Relaxed point defects in Cu2CdSnTe3S (Cm)

Each is one defect in a periodic cell, named by the atoms that it adds and removes. Nearby atoms may have rearranged, and its site needn't be the most stable one. Unless it was free, the lattice is the bulk crystal's, which may come from another functional.

Cd in place of one Te atom (Cd7Cu12S6Sn6Te17, charge -2), relaxed in r2SCAN+rVV10:
48
Lattice="-4.2031 -8.5694 5.969 4.2031 -8.5694 -5.969 8.6131 -4.2847 5.9576" pbc="T T T"
S 4.145 -8.596 -4.752
Te 6.479 -10.483 -1.543
Te 2.225 -10.672 -1.386
Te 2.186 -6.426 -1.425
Cu 4.149 -14.458 -0.181
Cu 8.566 -10.477 -0.056
Cu 4.411 -6.272 -0.074
Cu 4.429 -10.893 -0.044
Cu 0.082 -10.563 0.014
Te 8.608 -12.829 1.097
S 0.016 -8.587 1.149
Te 0.222 -12.879 1.213
S 4.32 -12.771 1.229
Te 4.363 -8.586 1.178
S 8.556 -8.569 1.197
S 4.343 -4.398 1.222
Te 0.228 -4.316 1.179
Cd 2.36 -17.158 2.248
Sn 6.479 -17.105 2.569
Sn -1.916 -8.554 2.743
Cd 2.024 -8.566 2.735
Cd 6.352 -12.921 2.795
Sn 10.853 -12.856 2.769
Sn 6.634 -8.55 2.798
Sn 2.449 -12.767 3.044
Sn 2.451 -4.326 2.975
Te 2.276 -15.244 4.411
Te 6.52 -19.192 4.523
Te -2.195 -10.733 4.484
Te 6.45 -10.699 4.549
Te 6.57 -15.059 4.558
Te -2.151 -6.427 4.558
Te 6.428 -6.409 4.553
Te 2.117 -6.622 4.761
Te 2.056 -10.413 4.86
Cu -0.131 -11.284 5.786
Cu 4.371 -15.234 5.902
Cu 8.633 -10.921 5.919
Cu 8.567 -19.504 6.02
Cu 8.547 -6.251 6.006
Cu 4.361 -10.426 6.053
Cu 4.346 -6.672 6.058
Cd 0.209 -8.577 6.464
Te 4.447 -12.864 7.032
S 4.521 -8.547 7.315
Cd 6.449 -17.184 8.626
Cd 2.194 -12.775 8.743
Cd 6.562 -8.523 8.747

Cd in place of one Te atom (Cd7Cu12S6Sn6Te17, charge -4), loosely relaxed in r2SCAN+rVV10:
48
Lattice="-4.2031 -8.5694 5.969 4.2031 -8.5694 -5.969 8.6131 -4.2847 5.9576" pbc="T T T"
S 4.084 -8.605 -4.772
Sn 2.235 -8.561 -3.161
Te 6.456 -10.516 -1.484
Te 2.143 -6.372 -1.453
Te 2.232 -10.722 -1.43
Te 2.294 -14.999 -0.976
Cu 4.398 -6.196 -0.153
Cu 8.611 -10.59 -0.075
Cu 4.367 -10.686 0.003
Cu 0.097 -10.586 -0.035
Cu 0.007 -15.17 0.149
Cu 4.315 -14.084 0.126
Cu 0.048 -6.597 0.052
Te 8.594 -12.923 1.14
S 0.138 -8.624 1.094
S 4.226 -4.253 1.061
S 8.556 -8.692 1.199
Te 0.201 -4.266 1.235
Te 0.143 -12.817 1.268
Te 4.32 -8.402 1.25
S 4.397 -12.418 1.497
Cd 2.309 -17.453 2.153
Sn 6.46 -17.197 2.574
Sn 6.626 -8.598 2.817
Cd 1.954 -8.527 2.809
Cd 6.442 -12.904 2.963
Cd -2.009 -4.486 2.954
Sn 2.492 -4.417 3.008
Sn 2.362 -12.818 3.05
Te 2.214 -15.361 4.256
Te -2.3 -10.45 4.299
Te 6.588 -19.295 4.522
Te 6.347 -6.429 4.543
Te 6.549 -15.148 4.579
Te 6.445 -10.683 4.676
Te 2.008 -10.534 4.763
Te 2.058 -6.738 5.016
Cu 4.282 -15.48 5.781
Cu -0.328 -11.023 5.763
Cu 8.511 -6.232 5.918
Cu 4.256 -10.567 6.076
Cu 4.369 -6.828 6.167
Cd 0.155 -8.47 6.433
Te 4.131 -13.101 6.815
S 4.549 -8.731 7.408
Sn 6.56 -12.395 8.411
Cd 2.057 -12.817 8.631
Cd 6.396 -17.01 8.714

Cd in place of one Te atom (Cd7Cu12S6Sn6Te17, charge +1, atomic moments summing to 0.7 μB), relaxed in r2SCAN+rVV10:
48
Lattice="-4.2031 -8.5694 5.969 4.2031 -8.5694 -5.969 8.6131 -4.2847 5.9576" pbc="T T T"
S 4.184 -8.669 -4.815
Sn 2.294 -8.259 -3.162
Te 2.113 -10.569 -1.469
Te 6.36 -10.712 -1.414
Cd 2.197 -6.188 -0.968
Cu 4.196 -10.969 -0.058
Cu 4.25 -14.77 0.01
Cu 8.483 -10.602 -0.001
Cu -0.188 -6.664 0.274
Cu 4.553 -6.189 0.309
Te 0.119 -12.939 1.095
Te 8.661 -12.939 1.113
Te 4.345 -8.608 1.12
S 4.244 -12.845 1.207
S 0.019 -8.687 1.222
S 8.539 -8.676 1.212
Te 0.142 -4.308 1.166
S 4.292 -4.213 1.268
Cd 2.017 -17.209 2.67
Cd 6.349 -12.923 2.686
Sn 6.607 -17.195 2.793
Sn 2.331 -12.869 2.802
Sn -1.931 -8.607 2.794
Cd 2.062 -8.61 2.8
Sn 6.615 -8.594 2.802
Sn 2.366 -4.306 2.87
Te 2.16 -15.061 4.517
Te 6.429 -15.039 4.531
Te -2.039 -10.804 4.528
Te 6.544 -10.779 4.523
Te -2.065 -6.452 4.549
Te 6.451 -19.306 4.583
Te 2.259 -10.757 4.591
Te 2.196 -6.462 4.595
Te 6.454 -6.47 4.575
Cu 8.615 -19.593 5.938
Cu 8.592 -14.853 5.883
Cu 0.084 -10.906 5.944
Cu 8.628 -6.287 5.889
Cu 4.31 -15.323 5.968
Cu 4.417 -10.569 5.984
Cu 4.331 -6.741 5.988
Te 4.459 -12.943 7.083
Te 0.175 -8.571 7.086
S 4.357 -8.647 7.201
Cd 6.431 -17.194 8.644
Cd 2.19 -12.874 8.757
Cd 6.397 -8.52 8.768

Cd in place of one Te atom (Cd7Cu12S6Sn6Te17, charge -1, atomic moments summing to 0.7 μB), relaxed in r2SCAN+rVV10:
48
Lattice="-4.2031 -8.5694 5.969 4.2031 -8.5694 -5.969 8.6131 -4.2847 5.9576" pbc="T T T"
S 4.139 -8.583 -4.746
Sn 2.237 -8.567 -3.175
Te 6.467 -10.578 -1.51
Te 2.196 -10.675 -1.378
Te 2.182 -6.418 -1.418
Cu 4.173 -14.497 -0.171
Cu 8.578 -10.487 -0.063
Cu 4.392 -10.914 -0.035
Cu 0.019 -10.532 -0.011
Cu 4.374 -6.253 -0.034
Te 8.629 -12.825 1.1
Te 0.194 -4.316 1.143
Te 0.151 -12.86 1.157
S 4.312 -12.794 1.234
S 0.033 -8.585 1.173
Te 4.374 -8.593 1.166
S 8.545 -8.569 1.175
S 4.339 -4.397 1.292
Cd 2.277 -17.122 2.382
Sn 6.542 -17.111 2.496
Cd 6.368 -12.91 2.787
Sn -1.9 -8.573 2.754
Cd 2.05 -8.571 2.772
Sn 6.64 -8.556 2.791
Sn 2.371 -12.759 2.927
Sn 2.383 -4.305 2.898
Te 6.527 -19.163 4.496
Te 2.253 -15.114 4.458
Te 6.531 -15.078 4.502
Te -2.14 -10.738 4.517
Te 6.473 -10.706 4.536
Te -2.134 -6.451 4.565
Te 6.469 -6.415 4.55
Te 2.174 -6.512 4.705
Te 2.113 -10.509 4.827
Cu -0.071 -11.3 5.822
Cu 4.37 -15.221 5.907
Cu 8.634 -10.94 5.918
Cu 8.565 -19.504 6.017
Cu 4.393 -10.448 6.037
Cu 4.377 -6.651 6.034
Cu 8.579 -6.228 6.004
Cd 0.114 -8.618 6.563
Te 4.474 -12.869 7.047
S 4.569 -8.547 7.261
Cd 6.41 -17.179 8.643
Cd 2.24 -12.781 8.772
Cd 6.559 -8.533 8.772

Cd in place of one Sn atom (Cd7Cu12S6Sn5Te18, charge -2), loosely relaxed in r2SCAN+rVV10:
48
Lattice="-4.2031 -8.5694 5.969 4.2031 -8.5694 -5.969 8.6131 -4.2847 5.9576" pbc="T T T"
S 4.236 -8.567 -4.82
Cd 2.3 -8.564 -3.192
Te 2.15 -10.683 -1.373
Te 6.391 -10.689 -1.421
Te 2.151 -6.45 -1.37
Cu 0.019 -15.215 -0.026
Cu 4.281 -14.778 -0.018
Cu 4.268 -10.99 0.01
Cu 0.015 -10.519 0
Cu 8.512 -10.522 0.017
Cu 0.02 -6.647 0.004
Cu 4.268 -6.153 0.008
Cu 0.02 -1.923 -0.025
Te 0.088 -12.882 1.144
Te 8.623 -12.859 1.129
Te 4.403 -8.574 1.094
Te 0.093 -4.272 1.129
S -0.025 -8.584 1.186
S 8.541 -8.588 1.232
S 4.287 -4.25 1.248
S 4.272 -12.893 1.252
Cd 1.984 -17.139 2.697
Cd 6.384 -12.861 2.727
Cd 2.057 -8.575 2.685
Sn 6.621 -17.133 2.8
Sn 2.319 -12.879 2.798
Cd 10.613 -8.677 2.797
Sn -1.915 -8.561 2.815
Sn 6.601 -8.563 2.807
Sn 2.319 -4.258 2.797
Te -2.057 -10.726 4.522
Te 2.207 -10.706 4.532
Te -2.058 -6.399 4.527
Te 2.205 -6.444 4.511
Te 6.46 -19.264 4.579
Te 2.203 -15.008 4.567
Te 6.473 -14.998 4.572
Te 6.483 -10.714 4.561
Te 6.46 -6.429 4.583
Cu 4.336 -15.244 5.978
Cu 0.071 -10.921 5.957
Cu 4.34 -10.491 5.959
Cu 4.312 -6.632 5.988
Te 4.45 -12.864 7.108
Te 0.178 -8.563 7.105
S 4.346 -8.573 7.181
Cd 2.143 -12.846 8.756
Cd 6.42 -8.456 8.759

Cd in place of one Sn atom (Cd7Cu12S6Sn5Te18, charge -1, atomic moments summing to 0.8 μB), loosely relaxed in r2SCAN+rVV10:
48
Lattice="-4.2031 -8.5694 5.969 4.2031 -8.5694 -5.969 8.6131 -4.2847 5.9576" pbc="T T T"
S 4.246 -8.561 -4.815
Cd 2.285 -8.564 -3.22
Te 2.15 -10.668 -1.363
Te 6.389 -10.69 -1.421
Te 2.147 -6.465 -1.363
Cu 4.28 -14.774 -0.019
Cu 4.261 -10.991 0.006
Cu 0.014 -10.511 -0.003
Cu 8.507 -10.517 0.012
Cu 0.02 -6.654 0.005
Cu 4.259 -6.162 0.003
Cu 0.024 -1.911 -0.032
Te 0.095 -12.882 1.141
Te 8.616 -12.859 1.127
Te 4.405 -8.578 1.104
Te 0.097 -4.269 1.124
S -0.034 -8.584 1.207
S 8.546 -8.596 1.241
S 4.29 -4.258 1.24
S 4.277 -12.889 1.25
Cd 1.999 -17.136 2.703
Cd 6.384 -12.859 2.735
Cd 2.059 -8.579 2.696
Sn 6.617 -17.132 2.797
Sn 2.329 -12.871 2.803
Cd 10.619 -8.678 2.795
Sn -1.941 -8.562 2.808
Sn 6.603 -8.566 2.812
Sn 2.329 -4.263 2.795
Te -2.052 -10.729 4.526
Te 2.207 -10.705 4.54
Te -2.054 -6.393 4.529
Te 2.204 -6.441 4.512
Te 6.456 -19.266 4.578
Te 2.202 -15.008 4.567
Te 6.471 -14.999 4.574
Te 6.482 -10.714 4.567
Te 6.461 -6.429 4.585
Cu 8.633 -19.502 5.919
Cu 4.335 -15.258 5.975
Cu 0.07 -10.924 5.959
Cu 4.339 -10.481 5.963
Cu 4.311 -6.634 5.979
Te 4.44 -12.867 7.099
Te 0.181 -8.562 7.099
S 4.351 -8.564 7.189
Cd 2.144 -12.849 8.755
Cd 6.426 -8.453 8.752

Sn in place of one S atom (Cd6Cu12S5Sn7Te18, charge -2), loosely relaxed in r2SCAN+rVV10:
48
Lattice="-4.2031 -8.5694 5.969 4.2031 -8.5694 -5.969 8.6131 -4.2847 5.9576" pbc="T T T"
Sn 4.304 -8.539 -5.187
Sn 2.394 -8.586 -3.212
Cd 6.135 -8.628 -3.183
Te 2.052 -10.696 -1.399
Te 2.087 -6.463 -1.379
Te 6.424 -10.73 -1.308
Cu 0.203 -2.281 -0.154
Cu 4.328 -14.782 -0.009
Cu 4.204 -10.99 -0.034
Cu 4.235 -6.183 0.004
Cu 8.58 -10.549 0.08
Te 4.247 -8.612 1.041
Te 0.073 -12.734 1.135
S 4.212 -12.878 1.229
S 8.466 -8.602 1.241
Te 0.165 -4.426 1.157
Te 8.569 -12.856 1.276
S -0.03 -8.58 1.292
S 4.309 -4.286 1.273
Sn 6.561 -17.101 2.723
Cd 10.549 -8.731 2.688
Sn 2.287 -12.884 2.825
Cd 6.249 -12.845 2.798
Sn -1.965 -8.559 2.837
Cd 2.058 -8.564 2.787
Sn 6.458 -8.522 2.79
Sn 2.362 -4.248 2.849
Te -1.905 -10.824 4.435
Te -1.959 -6.305 4.442
Te 6.48 -19.206 4.537
Te 2.178 -15.011 4.608
Te 6.414 -15.008 4.577
Te 2.231 -10.712 4.588
Te 6.468 -10.691 4.579
Te 2.289 -6.421 4.581
Te 6.608 -6.428 4.648
Cu 8.68 -19.125 5.726
Cu 8.547 -14.691 5.944
Cu 4.296 -15.27 6.005
Cu 8.59 -11.028 5.969
Cu 0.121 -10.92 6.04
Cu 4.354 -10.489 6.008
Cu 4.427 -6.574 6.007
Te 4.437 -12.878 7.111
Te 0.088 -8.538 7.116
S 4.352 -8.542 7.163
Cd 6.426 -8.419 8.629
Cd 2.167 -12.858 8.807

Sn in place of one S atom (Cd6Cu12S5Sn7Te18, charge -1, atomic moments summing to 0.6 μB), relaxed in r2SCAN+rVV10:
48
Lattice="-4.2031 -8.5694 5.969 4.2031 -8.5694 -5.969 8.6131 -4.2847 5.9576" pbc="T T T"
Sn 4.341 -8.566 -5.183
Sn 2.376 -8.573 -3.191
Cd 6.171 -8.607 -3.172
Te 2.052 -10.677 -1.358
Te 2.09 -6.456 -1.361
Te 6.416 -10.73 -1.325
Cu 4.338 -14.791 0.024
Cu 4.217 -10.985 -0.025
Cu 4.24 -6.197 0.015
Cu 8.547 -10.546 0.083
Te 4.307 -8.611 1.071
S 4.212 -12.874 1.234
Te 0.066 -12.806 1.161
S 8.471 -8.596 1.247
Te 0.148 -4.364 1.164
Te 8.578 -12.862 1.265
S -0.025 -8.578 1.268
S 4.289 -4.286 1.252
Cd 10.538 -8.705 2.725
Sn 6.595 -17.079 2.75
Sn 2.299 -12.884 2.834
Cd 6.255 -12.851 2.784
Sn -1.959 -8.551 2.813
Cd 2.061 -8.564 2.773
Sn 6.495 -8.572 2.792
Sn 2.367 -4.253 2.849
Te 6.433 -19.214 4.521
Te -1.886 -10.782 4.451
Te -1.93 -6.328 4.459
Te 2.182 -15.003 4.611
Te 6.414 -14.994 4.59
Te 2.231 -10.704 4.58
Te 6.463 -10.703 4.579
Te 2.269 -6.432 4.577
Te 6.508 -6.441 4.566
Cu 8.674 -19.135 5.636
Cu 8.756 -6.587 5.664
Cu 4.293 -15.261 6.013
Cu 8.534 -14.743 5.983
Cu 8.588 -10.994 5.979
Cu 4.353 -10.481 6.007
Cu 4.393 -6.589 6.023
Cu 0.142 -10.91 6.052
Te 4.441 -12.866 7.1
Te 0.135 -8.547 7.144
S 4.364 -8.55 7.184
Cd 6.423 -8.411 8.675
Cd 2.155 -12.84 8.759

Sn in place of one Te atom (Cd6Cu12S6Sn7Te17, charge -2), loosely relaxed in r2SCAN+rVV10:
48
Lattice="-4.2031 -8.5694 5.969 4.2031 -8.5694 -5.969 8.6131 -4.2847 5.9576" pbc="T T T"
S 4.163 -8.595 -4.741
Sn 2.239 -8.574 -3.175
Te 6.464 -10.68 -1.54
Te 2.169 -10.685 -1.379
Te 2.119 -6.43 -1.409
Cu 4.367 -10.858 -0.073
Cu 8.553 -10.478 -0.066
Cu 4.338 -6.276 -0.104
Cu -0.047 -15.219 0.067
Cu 4.092 -14.698 0.075
Cu 0.045 -10.508 0.052
S 4.35 -12.773 1.149
Te 8.633 -12.84 1.093
S 4.353 -4.344 1.09
Te 0.166 -12.864 1.205
S 0.015 -8.566 1.238
Te 4.345 -8.563 1.174
S 8.517 -8.569 1.178
Te 0.182 -4.291 1.194
Cd 2.221 -17.147 2.537
Sn 6.519 -17.121 2.661
Cd 6.34 -12.896 2.757
Sn -1.942 -8.562 2.799
Cd 2.055 -8.554 2.837
Sn 6.608 -8.558 2.797
Sn 2.479 -12.68 2.883
Sn 2.512 -4.467 2.862
Te 2.264 -15.036 4.435
Te 6.512 -19.238 4.519
Te -2.198 -10.737 4.519
Te 6.384 -6.403 4.539
Te 6.552 -15.024 4.557
Te 6.431 -10.71 4.558
Te -2.156 -6.426 4.574
Te 2.033 -10.59 4.784
Te 2.023 -6.546 4.806
Cu 4.362 -15.225 5.909
Cu -0.139 -10.977 6.001
Cu 8.586 -10.915 5.986
Cu 4.298 -10.442 6.006
Cu 4.281 -6.686 6.015
Cu 8.509 -6.239 5.982
Sn 0.225 -8.561 6.78
Te 4.457 -12.858 7.058
S 4.446 -8.561 7.287
Cd 6.398 -17.172 8.656
Cd 2.128 -12.797 8.679
Cd 6.505 -8.548 8.754

Sn in place of one Te atom (Cd6Cu12S6Sn7Te17, charge -1, atomic moments summing to 0.6 μB), relaxed in r2SCAN+rVV10:
48
Lattice="-4.2031 -8.5694 5.969 4.2031 -8.5694 -5.969 8.6131 -4.2847 5.9576" pbc="T T T"
S 4.164 -8.584 -4.72
Sn 2.239 -8.572 -3.16
Te 6.446 -10.642 -1.489
Te 2.179 -10.688 -1.367
Te 2.124 -6.425 -1.402
Cu 4.327 -6.233 -0.071
Cu 4.12 -14.643 -0.032
Cu 4.361 -10.899 -0.02
Cu 0.035 -10.509 0.033
Cu 8.551 -10.481 -0.04
Te 8.631 -12.844 1.11
Te 0.159 -12.86 1.185
S 4.316 -12.804 1.217
S 0.013 -8.57 1.222
Te 4.36 -8.559 1.164
S 8.524 -8.566 1.192
Te 0.171 -4.289 1.179
S 4.332 -4.33 1.175
Cd 2.235 -17.143 2.526
Sn 6.493 -17.119 2.661
Cd 6.358 -12.892 2.786
Sn -1.934 -8.56 2.784
Cd 2.055 -8.561 2.8
Sn 6.615 -8.554 2.807
Sn 2.408 -12.77 2.888
Sn 2.438 -4.362 2.87
Te 6.501 -19.226 4.536
Te 2.244 -15.063 4.472
Te -2.194 -10.731 4.514
Te 6.535 -15.034 4.559
Te 6.444 -10.702 4.563
Te -2.163 -6.428 4.569
Te 6.4 -6.411 4.564
Te 2.107 -10.623 4.713
Te 2.078 -6.507 4.717
Cu 4.357 -15.226 5.921
Cu -0.092 -11.069 5.873
Cu 8.562 -19.51 6.023
Cu 8.593 -10.918 5.977
Cu 4.324 -10.443 6.015
Cu 4.285 -6.683 6.017
Cu 8.529 -6.215 5.992
Sn 0.2 -8.581 6.724
Te 4.455 -12.863 7.059
S 4.425 -8.562 7.284
Cd 6.403 -17.181 8.659
Cd 2.167 -12.804 8.723
Cd 6.488 -8.53 8.747

Sn in place of one Cu atom (Cd6Cu11S6Sn7Te18, charge +3), loosely relaxed in r2SCAN+rVV10:
48
Lattice="-4.2031 -8.5694 5.969 4.2031 -8.5694 -5.969 8.6131 -4.2847 5.9576" pbc="T T T"
S 4.194 -8.643 -4.66
Te 2.162 -10.742 -1.405
Te 6.382 -10.734 -1.384
Te 2.125 -6.429 -1.341
Cu 4.266 -10.92 0.042
Cu 4.412 -14.787 0.096
Cu 8.447 -10.515 0.11
Cu 4.25 -6.209 0.056
Te 8.631 -12.901 1.104
Te 4.384 -8.568 1.12
Te 0.135 -4.272 1.099
S 4.285 -12.848 1.213
S 0.008 -8.581 1.206
S 8.499 -8.564 1.242
S 4.243 -4.285 1.218
Te 0.091 -12.691 1.288
Sn 6.634 -17.016 2.732
Cd 2.085 -8.594 2.725
Cd 2.181 -17.153 2.815
Cd 6.345 -12.831 2.76
Sn 6.572 -8.577 2.82
Cd 10.462 -8.603 2.837
Sn 2.329 -4.288 2.81
Sn 2.468 -12.892 2.892
Sn 10.754 -12.833 2.878
Te 6.21 -19.278 4.421
Te -1.784 -6.395 4.426
Te 2.234 -6.456 4.527
Te 2.163 -15.024 4.605
Te 6.421 -14.982 4.582
Te -2.053 -10.706 4.581
Te 2.184 -10.713 4.555
Te 6.489 -10.709 4.563
Te 6.485 -6.422 4.561
Sn 8.63 -19.411 5.832
Cu 8.599 -14.702 5.851
Cu 4.333 -10.486 5.906
Cu 4.354 -6.68 5.944
Cu 8.631 -6.2 5.929
Cu 4.296 -15.222 6.002
Cu 0.074 -10.969 5.964
Cu 8.593 -10.935 5.984
Te 4.441 -12.833 7.033
Te 0.195 -8.613 7.068
S 4.341 -8.596 7.131
Cd 2.143 -12.998 8.613
Cd 6.405 -8.45 8.589
Sn 6.664 -12.969 8.668

Sn in place of one Cu atom (Cd6Cu11S6Sn7Te18, charge +2, atomic moments summing to 0.7 μB), loosely relaxed in r2SCAN+rVV10:
48
Lattice="-4.2031 -8.5694 5.969 4.2031 -8.5694 -5.969 8.6131 -4.2847 5.9576" pbc="T T T"
S 4.217 -8.937 -4.499
Sn 2.183 -8.611 -3.063
Te 2.12 -10.764 -1.37
Te 2.14 -6.431 -1.388
Te 6.382 -10.769 -1.329
Sn 0.034 -15.236 0.015
Cu 4.243 -6.211 0.042
Cu 4.369 -14.767 0.052
Cu 4.237 -10.929 0.05
Cu 8.492 -10.509 0.092
Te 8.671 -12.886 1.118
Te 4.371 -8.571 1.118
Te 0.146 -4.343 1.102
S 4.265 -12.856 1.227
Te 0.079 -12.598 1.242
S 0.013 -8.55 1.218
S 8.516 -8.563 1.232
S 4.241 -4.287 1.213
Sn 6.615 -16.998 2.706
Cd 6.348 -12.815 2.736
Cd 2.08 -8.585 2.748
Sn 6.578 -8.567 2.799
Cd 10.513 -8.575 2.809
Sn 2.334 -4.283 2.818
Cd 2.19 -17.2 2.871
Sn 2.399 -12.866 2.864
Te 6.243 -19.227 4.378
Te -1.812 -6.339 4.363
Te 2.238 -6.444 4.54
Te 6.488 -6.411 4.534
Te 2.16 -15.007 4.592
Te 6.411 -14.963 4.56
Te -2.057 -10.687 4.583
Te 2.195 -10.708 4.572
Te 6.491 -10.695 4.551
Cu 8.566 -14.635 5.845
Cu 8.613 -10.952 5.942
Cu 4.346 -10.483 5.921
Cu 4.365 -6.648 5.93
Cu 8.612 -6.316 5.923
Cu 4.298 -15.224 5.99
Cu 0.072 -10.956 5.972
Te 4.453 -12.837 7.036
Te 0.156 -8.58 7.057
S 4.332 -8.568 7.113
Cd 2.144 -12.934 8.621
Cd 6.401 -8.411 8.557
Sn 6.673 -12.925 8.69

Sn in place of one Cd atom (Cd5Cu12S6Sn7Te18, charge +2), loosely relaxed in r2SCAN+rVV10:
48
Lattice="-4.2031 -8.5694 5.969 4.2031 -8.5694 -5.969 8.6131 -4.2847 5.9576" pbc="T T T"
S 4.224 -8.588 -4.756
Sn 2.215 -8.543 -3.12
Te 2.126 -10.717 -1.424
Te 6.42 -10.714 -1.409
Te 2.131 -6.396 -1.395
Cu 0.052 -15.241 0.006
Cu 4.268 -14.756 -0.018
Cu 4.263 -10.889 -0.002
Cu 8.557 -10.501 0.021
Cu 0 -6.676 0.004
Cu 4.274 -6.216 0.009
Cu 0.019 -1.913 -0.017
Te 0.097 -12.864 1.09
Te 8.644 -12.87 1.102
Te 0.091 -4.291 1.084
S 4.271 -12.831 1.19
S -0.004 -8.587 1.219
Te 4.393 -8.553 1.151
S 8.519 -8.574 1.215
S 4.274 -4.288 1.215
Sn 2.319 -12.778 2.738
Cd 6.33 -12.826 2.742
Cd 2.056 -8.569 2.746
Sn 2.307 -4.334 2.74
Sn 2.044 -17.12 2.78
Sn -1.941 -8.59 2.78
Sn 6.618 -8.558 2.832
Sn 6.649 -17.133 2.868
Te -2.057 -10.72 4.537
Te -2.054 -6.434 4.521
Te 6.487 -19.299 4.588
Te 2.221 -14.958 4.56
Te 6.462 -14.963 4.559
Te 2.207 -10.706 4.576
Te 6.484 -10.71 4.562
Te 2.221 -6.421 4.573
Te 6.469 -6.408 4.58
Cu 8.61 -14.776 5.949
Cu 4.352 -15.218 5.987
Cu 0.058 -10.935 5.968
Cu 4.349 -10.487 5.952
Cu 4.346 -6.678 5.974
Te 4.426 -12.85 7.076
Te 0.149 -8.566 7.097
S 4.298 -8.588 7.172
Cd 6.4 -17.141 8.686
Cd 2.138 -12.858 8.724
Cd 6.395 -8.568 8.681

Cd in place of one Cu atom (Cd13Cu23S12Sn12Te36, charge +1), relaxed in r2SCAN+rVV10:
96
Lattice="-12.8852 0 -5.9538 0.138 -8.5694 11.9304 0.138 8.5694 11.9304" pbc="T T T"
Cd -10.741 -0.032 -3.14
Te -10.674 -2.174 -1.362
Te -10.708 2.141 -1.379
Cu -8.536 -1.919 0.022
Cu -8.575 1.919 0.035
Te -12.711 -0.003 1.146
Te -4.169 -0.003 1.128
S -8.551 -0.003 1.239
S 0.008 -0.168 1.348
Cd -10.725 -4.189 2.684
Sn -10.476 0.015 2.818
Cd -6.485 0.002 2.766
Cd -10.755 4.269 2.759
Sn -1.988 -0.019 2.864
Te -10.393 -6.402 4.42
Te -2.083 -2.165 4.584
Te -10.612 -2.129 4.566
Te -6.347 -2.14 4.567
Te -10.613 2.142 4.581
Te -6.346 2.143 4.571
Te -2.076 2.14 4.59
Te -10.609 6.417 4.577
Cd -12.74 -6.621 5.904
Cu -8.381 -6.209 6.025
Cu -8.479 -2.35 5.981
Cu 0.062 -2.351 5.977
Cu -4.22 -1.924 5.981
Cu -12.744 -1.837 5.957
Cu -4.218 1.922 5.991
Cu -8.479 2.359 5.985
Cu 0.056 2.357 5.994
Cu -8.474 6.205 5.984
Te -4.108 -4.284 7.08
Te -8.365 0.003 7.101
Te -12.633 4.268 7.11
Te -4.099 4.285 7.097
S -8.463 -4.272 7.19
S 0.07 -4.284 7.169
Te -12.647 -4.107 7.228
S -4.21 -0.004 7.196
S -8.475 4.284 7.194
S 0.063 4.289 7.19
Cd -6.394 -4.285 8.733
Sn -1.865 -4.212 8.726
Cd -10.669 -0.001 8.729
Cd -2.143 0.009 8.72
Cd -6.411 4.279 8.725
Sn -10.345 -4.285 8.817
Sn -6.134 -0.001 8.778
Sn -10.395 4.282 8.779
Sn -1.866 4.276 8.768
Te -2.21 -6.423 10.381
Te -6.321 -6.433 10.538
Te -10.543 -2.138 10.547
Te -6.273 -2.141 10.53
Te -2.005 -2.131 10.549
Te -10.534 2.144 10.533
Te -6.266 2.138 10.533
Te -2.002 2.147 10.528
Te -6.273 6.431 10.529
Te -2.005 6.418 10.526
Cu -8.406 -1.934 11.942
Cu -8.402 1.914 11.94
Cu 0.133 1.937 11.933
Cu -12.673 2.369 11.933
Cu -4.135 2.365 11.941
Cu -4.139 6.205 11.94
Cu 0.134 6.59 11.917
Cu -4.221 -6.207 11.989
Cu -4.146 -2.354 11.95
Te -12.558 0.009 13.043
Te -8.257 4.282 13.04
Te -8.309 -4.286 13.063
S -8.389 -0.009 13.146
Te -4.017 0.006 13.052
S -4.153 -4.274 13.168
S 0.142 0.039 13.169
S -4.126 4.286 13.154
Sn -6.088 -4.288 14.749
Cd -2.138 -4.281 14.745
Sn -10.317 -0.069 14.696
Cd -6.325 -0.01 14.682
Sn -1.794 0.006 14.738
Sn -6.046 4.294 14.741
Cd -2.062 4.278 14.68
Te -6.207 -2.144 16.495
Te -1.94 -2.12 16.51
Te -6.16 2.14 16.482
Te -1.923 2.143 16.495
Cu 0.203 -2.365 17.902
Cu -4.079 -1.935 17.908
Cu -4.051 1.92 17.91
Te -8.219 -0.006 19.035
S -4.084 -0.007 19.104
Cd -1.998 -0.091 20.579
Sn -5.988 -0.001 20.712
